Relaxed surfaces of InGaTeO6 (P-31c)

Miller indices refer to the conventional cell with roughly a = 5.1 Å, c = 8.9 Å. A slab's termination, or an adsorbate's site, needn't be the most stable one. Unless it was free, the lattice is the bulk crystal's, which may come from another functional.

A (0001) slab (8 Ga, 8 In, 48 O and 8 Te atoms), relaxed in r2SCAN:
72
Lattice="5.0809 0 0 0 8.8003 0 0 0 32.728" pbc="T T F"
O 4.062 7.046 8.249
O 2.028 0.046 8.261
O 4.11 1.693 8.279
O 1.503 6.091 8.341
O 1.605 2.749 8.381
O 4.357 4.377 8.406
In 0.027 8.745 8.427
Te 2.552 1.555 9.409
Ga 0.032 2.994 9.391
Te 5.063 5.773 9.361
Ga 2.515 7.244 9.416
O 3.415 0.046 10.333
O 0.745 7.388 10.347
O 0.88 1.383 10.404
O 3.485 5.97 10.521
O 3.444 2.791 10.556
O 0.76 4.456 10.562
In 2.565 4.417 11.724
In 5.066 8.786 11.836
O 4.201 1.58 13.016
O 1.602 2.836 12.987
O 4.344 4.368 13.016
O 1.655 6.008 12.99
O 4.145 7.239 13.019
O 1.843 8.768 12.989
Ga 2.541 1.473 14.066
Te 0.006 2.936 14.056
Ga 0.002 5.861 14.061
Te 2.537 7.331 14.072
O 0.878 1.582 15.116
O 3.481 2.847 15.12
O 0.741 4.368 15.114
O 3.414 5.98 15.123
O 0.926 7.256 15.119
O 3.266 8.767 15.125
In 5.075 0.008 16.367
In 2.546 4.392 16.361
O 1.799 0.032 17.614
O 4.141 1.553 17.608
O 1.662 2.818 17.612
O 4.355 4.433 17.603
O 1.615 5.944 17.609
O 4.207 7.22 17.605
Te 2.534 1.464 18.672
Ga 0 2.928 18.662
Te 0.004 5.87 18.656
Ga 2.538 7.339 18.667
O 3.278 0.032 19.712
O 0.938 1.564 19.741
O 3.42 2.82 19.712
O 0.697 4.432 19.739
O 3.477 5.961 19.709
O 0.885 7.192 19.738
In 2.555 4.414 20.892
In 5.057 8.784 21.004
O 4.178 1.609 22.172
O 4.137 7.23 22.207
O 1.781 8.745 22.166
O 1.661 3.017 22.324
O 4.207 4.355 22.395
O 1.796 5.812 22.38
Ga 2.508 1.406 23.337
Te 5.069 2.845 23.319
Ga 0.025 5.957 23.312
Te 2.559 7.428 23.367
O 3.265 0.023 24.322
O 0.935 1.651 24.347
In 2.514 4.455 24.301
O 3.512 2.707 24.449
O 1.038 7.109 24.387
O 0.512 4.354 24.467
O 3.56 6.155 24.479

A (0001) slab (4 Ga, 4 In, 24 O and 4 Te atoms), relaxed in r2SCAN with the first 18 atoms held:
36
Lattice="5.0809 0 0 -2.5404 4.4002 0 0 0 31.486" pbc="T T F"
O 1.811 0.032 11.767
O 4.148 1.552 11.767
O 1.663 2.816 11.767
Te 2.54 1.467 12.824
Ga 0 2.933 12.824
O 3.27 0.032 13.88
O 0.933 1.552 13.88
O 3.418 2.816 13.88
In 0 0 15.122
O -0.878 1.584 16.364
O 1.607 2.848 16.364
O -0.73 4.368 16.364
Ga 2.54 1.467 17.421
Te 0 2.933 17.421
O 0.878 1.584 18.477
O -1.607 2.848 18.477
O 0.73 4.368 18.477
In 0 0 19.719
O -0.898 1.618 7.165
O 1.588 2.814 7.165
O -0.69 4.368 7.165
Ga 2.54 1.467 8.138
Te 0 2.933 8.179
O 0.867 1.577 9.288
O -1.608 2.861 9.288
O 0.741 4.362 9.288
In 0 0 10.484
O 1.782 0.033 21.014
O 4.161 1.526 21.014
O 1.679 2.84 21.014
Ga 0 2.933 22.043
Te 2.54 1.467 22.051
O 3.193 0.025 23.154
O 0.965 1.622 23.154
O 3.463 2.753 23.154
In 0 0 24.302

A (10-12) slab (8 Ga, 8 In, 48 O and 8 Te atoms), relaxed in r2SCAN:
72
Lattice="5.0809 0 0 0 12.7269 0 0 0 26.2734" pbc="T T F"
O 4.086 3.084 7.157
O 1.533 9.423 7.203
O 0.923 12.278 7.39
O 3.331 5.712 7.481
O 1.716 2.347 7.946
O 4.139 8.474 7.949
Ga 0.28 10.679 7.911
Te 2.693 4.038 7.958
In 2.513 0.222 8.403
O 0.944 4.706 8.388
O 3.553 10.946 8.414
In 5.011 6.652 8.493
Ga 0.059 2.855 8.729
Te 2.595 9.233 8.733
O 4.322 1.119 9.2
O 1.789 7.505 9.204
O 3.474 3.795 9.639
O 1.08 10.17 9.605
O 1.6 0.111 10.364
O 4.163 6.395 10.428
O 3.342 9.045 10.542
O 0.747 2.67 10.6
Te 5.066 0.94 10.985
Ga 2.522 7.316 11.02
O 4.192 11.964 11.211
O 1.576 5.559 11.284
In 0.012 9.958 11.479
In 2.523 3.606 11.589
O 3.473 1.642 11.79
O 0.867 7.963 11.836
Te 5.067 6.271 12.117
Ga 2.535 12.643 12.06
O 4.352 4.504 12.422
O 1.812 10.837 12.404
O 0.867 0.782 12.698
O 3.454 7.092 12.775
O 4.167 9.791 13.498
O 1.674 3.374 13.575
O 0.728 6.046 13.869
O 3.269 12.378 13.851
Ga 0.005 4.24 14.214
Te 2.555 10.612 14.156
O 1.674 8.92 14.437
O 4.149 2.514 14.483
In 0.017 0.55 14.685
In 2.529 6.925 14.795
O 0.964 11.324 14.99
O 3.43 4.918 15.063
Te 2.555 3.216 15.288
Ga 0.018 9.567 15.254
O 1.793 1.486 15.673
O 4.279 7.838 15.732
O 3.459 10.487 15.845
O 0.941 4.045 15.909
O 4.147 0.361 16.635
O 1.46 6.713 16.669
O 3.3 3.036 17.073
O 0.752 9.378 17.069
Ga 2.482 1.301 17.545
Te 5.026 7.65 17.541
In 2.61 10.231 17.78
In 0.027 3.934 17.871
O 4.068 5.936 17.859
O 1.596 12.177 17.886
Te 4.929 0.117 18.316
O 0.824 1.809 18.327
O 3.482 8.409 18.325
Ga 2.261 6.204 18.362
O 4.291 11.17 18.792
O 1.617 4.604 18.884
O 3.535 1.072 19.116
O 1.008 7.46 19.071

A (10-10) slab (6 Ga, 6 In, 36 O and 6 Te atoms), relaxed in r2SCAN:
54
Lattice="5.0809 0 0 0 9.194 0 0 0 29.0072" pbc="T T F"
O 4.082 1.377 7.263
O 0.999 3.22 7.263
Ga 2.54 2.298 7.509
O 1.554 1.096 8.604
Te 0 2.298 8.628
O 3.527 3.501 8.604
O 4.281 1.283 10.069
O 0.8 3.314 10.069
O 4.267 5.841 10.072
O 0.814 7.95 10.072
In 2.425 0.034 10.294
In 2.655 4.563 10.294
Te 0 6.895 11.396
Ga 0 2.298 11.607
O 1.594 5.803 11.598
O 3.487 7.987 11.598
O 1.631 1.275 11.786
O 3.45 3.322 11.786
O 4.205 5.864 12.848
O 0.875 7.927 12.848
Ga 2.54 6.895 12.944
O 4.136 1.232 12.986
O 0.945 3.365 12.986
Te 2.54 2.298 13.14
In 0 0 14.504
O 1.812 1.233 14.537
O 3.269 3.364 14.537
In 0 4.597 14.504
O 1.812 5.83 14.47
O 3.269 7.961 14.47
Te 2.54 6.895 15.868
O 4.136 5.829 16.021
O 0.945 7.962 16.021
Ga 2.54 2.298 16.063
O 4.205 1.267 16.16
O 0.875 3.33 16.16
O 1.631 5.872 17.221
O 3.45 7.919 17.221
O 1.594 1.206 17.409
O 3.487 3.39 17.409
Ga 0 6.895 17.4
Te 0 2.298 17.612
In 2.425 4.631 18.713
In 2.655 9.16 18.713
O 4.267 1.244 18.935
O 0.814 3.353 18.935
O 4.281 5.88 18.938
O 0.8 7.911 18.938
O 1.554 5.693 20.403
Te 0 6.895 20.38
O 3.527 8.098 20.403
Ga 2.54 6.895 21.498
O 4.082 5.974 21.744
O 0.999 7.817 21.744

A (2-1-14) slab (12 Ga, 12 In, 72 O and 12 Te atoms), relaxed in r2SCAN:
108
Lattice="8.8003 0 0 0 13.7037 0 0 0 25.4081" pbc="T T F"
O 4.518 4.429 7.331
O 4.282 11.281 7.331
O 5.941 6.833 8.015
O 2.86 13.684 8.015
O 2.766 6.435 8.053
O 6.035 13.287 8.053
In 4.447 1.121 8.478
Te 3.101 4.687 8.54
Ga 5.85 5.122 8.51
In 4.354 7.973 8.478
Te 5.699 11.539 8.54
Ga 2.95 11.974 8.51
O 2.805 2.792 8.585
O 5.995 9.643 8.585
O 5.954 2.553 8.655
O 2.846 9.405 8.655
O 8.74 2.336 8.802
O 0.061 9.188 8.802
O 7.325 4.625 9.55
O 1.476 11.477 9.55
O 1.482 4.652 9.615
O 7.318 11.504 9.615
O 4.403 4.834 9.9
O 4.397 11.686 9.9
Te 7.313 2.649 9.957
Ga 1.401 2.661 9.952
Te 1.487 9.5 9.957
Ga 7.399 9.513 9.952
In 0.033 6.09 10.279
In 8.767 12.941 10.279
O 1.54 0.722 10.445
O 7.234 0.746 10.439
O 1.567 7.598 10.439
O 7.26 7.574 10.445
O 4.36 0.669 10.602
O 4.44 7.521 10.602
O 8.722 2.941 11.306
O 0.078 9.793 11.306
O 2.797 2.744 11.441
O 6.017 2.791 11.417
O 2.784 9.643 11.417
O 6.003 9.596 11.441
Te 2.891 0.86 11.813
Ga 5.87 0.854 11.827
Ga 2.93 7.706 11.827
Te 5.909 7.712 11.813
In 4.43 4.202 11.987
In 4.371 11.054 11.987
O 2.839 5.735 12.212
O 5.988 5.807 12.152
O 5.961 12.587 12.212
O 2.812 12.659 12.152
O 0.055 5.589 12.331
O 8.745 12.441 12.331
O 4.345 1.096 13.077
O 4.455 7.948 13.077
O 1.561 0.95 13.196
O 7.239 7.802 13.196
O 7.213 0.879 13.257
O 1.588 7.73 13.257
In 8.771 2.483 13.421
In 0.03 9.335 13.421
Te 1.509 5.825 13.595
Ga 7.331 5.831 13.581
Ga 1.47 12.683 13.581
Te 7.292 12.677 13.595
O 1.603 3.942 13.967
O 7.184 3.894 13.991
O 1.617 10.746 13.991
O 7.197 10.793 13.967
O 4.478 3.744 14.102
O 4.322 10.596 14.102
O 0.04 6.016 14.806
O 8.761 12.868 14.806
O 5.967 5.939 14.969
O 2.86 5.963 14.963
O 2.833 12.791 14.969
O 5.94 12.815 14.963
In 4.367 0.596 15.129
In 4.433 7.447 15.129
O 8.798 1.851 15.508
Ga 2.999 4.024 15.456
Te 5.887 4.037 15.451
O 0.003 8.703 15.508
Te 2.913 10.889 15.451
Ga 5.802 10.876 15.456
O 2.918 2.033 15.793
O 5.882 8.885 15.793
O 5.876 2.06 15.858
O 2.925 8.912 15.858
O 4.461 4.349 16.606
O 4.34 11.201 16.606
O 1.595 3.894 16.823
O 7.246 4.132 16.754
O 7.206 10.745 16.823
O 1.554 10.984 16.754
Ga 7.351 1.563 16.898
Te 1.299 1.999 16.868
In 8.754 5.564 16.93
Ga 1.45 8.415 16.898
Te 7.502 8.85 16.868
In 0.047 12.416 16.93
O 1.635 0.25 17.355
O 1.541 6.705 17.394
O 7.166 7.102 17.355
O 7.26 13.556 17.394
O 8.682 2.256 18.077
O 0.118 9.108 18.077
